Relaxed surfaces of Ti4C3N (R-3m)

Miller indices refer to the conventional cell with roughly a = 3.0 Å, c = 29.9 Å. A slab's termination, or an adsorbate's site, needn't be the most stable one. Unless it was free, the lattice is the bulk crystal's, which may come from another functional.

A (0 1 -1 11) slab (36 C, 12 N and 48 Ti atoms), relaxed in r2SCAN:
96
Lattice="6.0888 0 0 1.5222 13.8622 0 0 0 26.0376" pbc="T T F"
N 6.086 11.021 7.397
Ti 1.402 12.333 7.653
Ti 4.685 12.334 7.651
C 3.042 13.689 7.692
C 6.088 13.751 7.807
Ti 3.036 1.387 8.14
Ti 6.096 1.388 8.134
C 1.521 2.865 8.265
C 4.566 2.869 8.251
Ti 3.045 4.339 8.627
Ti 6.087 4.338 8.631
C 1.52 5.866 8.787
C 4.567 5.866 8.791
Ti 3.044 7.284 9.178
Ti 6.088 7.291 9.158
N 1.548 8.787 9.273
N 4.54 8.785 9.272
Ti 6.089 10.338 9.25
Ti 3.043 10.216 9.574
C 1.533 11.805 9.625
C 4.555 11.806 9.628
Ti 3.045 13.319 9.945
Ti 6.087 13.378 9.999
C 3.042 0.997 10.165
C 6.091 0.996 10.165
Ti 1.521 2.479 10.444
Ti 4.566 2.49 10.452
C 3.044 4.017 10.673
C 6.088 4.021 10.671
Ti 1.521 5.453 10.947
Ti 4.567 5.456 10.946
N 3.043 6.988 11.121
N 6.088 7.01 11.114
Ti 1.488 8.542 11.414
Ti 4.601 8.545 11.415
C 3.045 9.985 11.554
C 6.087 9.986 11.571
Ti 1.508 11.515 11.83
Ti 4.581 11.515 11.835
C 3.044 13.002 12.055
C 6.089 12.999 12.061
Ti 3.041 0.643 12.302
Ti 6.093 0.635 12.3
C 1.525 2.171 12.555
C 4.563 2.172 12.555
Ti 3.043 3.633 12.78
Ti 6.089 3.633 12.778
N 1.523 5.163 13.018
N 4.566 5.166 13.02
Ti 3.046 6.696 13.257
Ti 6.089 6.696 13.259
C 1.526 8.157 13.483
C 4.564 8.158 13.482
Ti 3.048 9.686 13.735
Ti 6.084 9.694 13.737
C 1.522 11.192 13.976
C 4.567 11.189 13.983
Ti 3.03 12.676 14.203
Ti 6.103 12.677 14.207
C 3.044 0.344 14.483
C 6.09 0.343 14.467
Ti 1.488 1.784 14.623
Ti 4.601 1.787 14.624
N 3.045 3.341 14.916
N 6.089 3.319 14.924
Ti 1.521 4.873 15.091
Ti 4.568 4.876 15.091
C 3.044 6.312 15.365
C 6.09 6.308 15.367
Ti 1.523 7.839 15.586
Ti 4.568 7.85 15.594
C 3.047 9.332 15.873
C 6.087 9.333 15.872
Ti 1.524 10.814 16.038
Ti 4.566 10.872 16.092
C 3.056 12.385 16.41
C 6.078 12.386 16.412
Ti 3.045 0.113 16.464
N 1.549 1.544 16.766
N 4.541 1.543 16.764
Ti 1.522 13.853 16.787
Ti 3.045 3.045 16.86
Ti 6.09 3.038 16.88
C 1.521 4.463 17.247
C 4.569 4.463 17.251
Ti 3.044 5.991 17.41
Ti 6.091 5.991 17.407
C 1.523 7.46 17.787
C 4.568 7.464 17.772
Ti 3.053 8.942 17.897
Ti 6.082 8.941 17.903
C 1.523 10.44 18.23
C 4.569 10.502 18.346
Ti 2.926 11.858 18.387
Ti 6.209 11.858 18.385
N 1.525 13.17 18.641
